Relaxed crystal structures

MgGa5O8 (F-43m), relaxed in r2SCAN:
{"group": "F-43m", "cell": {"a": 8.416}, "sites": [["Mg", "4a", 0, 0, 0], ["Ga", "4c", 0.25, 0.25, 0.25], ["Ga", "16e", 0.6265, 0.6265, 0.6265], ["O", "16e", 0.386, 0.386, 0.386], ["O", "16e", 0.8632, 0.8632, 0.8632]]}

La3Mg2Ga9 (Immm), relaxed in r2SCAN:
{"group": "Immm", "cell": {"a": 4.352, "b": 10.028, "c": 13.486}, "sites": [["La", "2a", 0, 0, 0], ["La", "4i", 0, 0, 0.3101], ["Mg", "4h", 0, 0.2096, 0.5], ["Ga", "2d", 0.5, 0, 0.5], ["Ga", "8l", 0, 0.2721, 0.1446], ["Ga", "8l", 0, 0.3687, 0.3346]]}

Pr3Mg2Ga9 (Immm), relaxed in r2SCAN:
{"group": "Immm", "cell": {"a": 4.292, "b": 10.035, "c": 13.308}, "sites": [["Pr", "2a", 0, 0, 0], ["Pr", "4i", 0, 0, 0.3123], ["Mg", "4h", 0, 0.2116, 0.5], ["Ga", "2d", 0.5, 0, 0.5], ["Ga", "8l", 0, 0.272, 0.1441], ["Ga", "8l", 0, 0.3704, 0.3343]]}

La3Mg2Ga9 (Immm), relaxed in PBEsol:
{"group": "Immm", "cell": {"a": 4.326, "b": 9.914, "c": 13.343}, "sites": [["La", "2a", 0, 0, 0], ["La", "4i", 0, 0, 0.3095], ["Mg", "4h", 0, 0.2087, 0.5], ["Ga", "2d", 0.5, 0, 0.5], ["Ga", "8l", 0, 0.2729, 0.145], ["Ga", "8l", 0, 0.3692, 0.3346]]}

Mg2CoGa3 (Cmcm), relaxed in r2SCAN:
{"group": "Cmcm", "cell": {"a": 5.258, "b": 8.531, "c": 8.369}, "sites": [["Mg", "8f", 0, 0.3281, 0.0656], ["Co", "4c", 0, 0.839, 0.25], ["Ga", "4a", 0, 0, 0], ["Ga", "8g", 0.2393, 0.5916, 0.25]]}

Mg2ZnGa3 (Cmcm), relaxed in r2SCAN:
{"group": "Cmcm", "cell": {"a": 5.91, "b": 8.831, "c": 8.233}, "sites": [["Mg", "8f", 0, 0.3274, 0.0629], ["Zn", "4c", 0, 0.8317, 0.25], ["Ga", "4a", 0, 0, 0], ["Ga", "8g", 0.2248, 0.5821, 0.25]]}

MgPt3Ga3 (R-3), relaxed in r2SCAN:
{"group": "R-3", "cell": {"a": 6.764, "c": 17.256}, "sites": [["Mg", "6c", 0, 0, 0.1617], ["Pt", "18f", 0.0084, 0.2588, 0.5665], ["Ga", "18f", 0.0191, 0.4078, 0.3811]]}

MgPt3Ga3 (Ia-3d), relaxed in r2SCAN:
{"group": "Ia-3d", "cell": {"a": 12.149}, "sites": [["Mg", "16a", 0, 0, 0], ["Ga", "48f", 0.0101, 0, 0.25], ["Pt", "48g", 0.125, 0.373, 0.877]]}

Mg7Pd2Ga2 (C2/m), relaxed in r2SCAN:
{"group": "C2/m", "cell": {"a": 7.18, "b": 8.236, "c": 7.13, "beta": 106.31}, "sites": [["Mg", "2a", 0, 0, 0], ["Mg", "4i", 0.1673, 0, 0.4286], ["Mg", "8j", 0.2023, 0.3133, 0.1785], ["Pd", "4i", 0.3828, 0, 0.1763], ["Ga", "4h", 0, 0.3071, 0.5]]}

Sc2MgGa2 (P4/mbm), relaxed in r2SCAN:
{"group": "P4/mbm", "cell": {"a": 7.135, "c": 3.907}, "sites": [["Mg", "2a", 0, 0, 0], ["Sc", "4h", 0.1732, 0.6732, 0.5], ["Ga", "4g", 0.3754, 0.8754, 0]]}
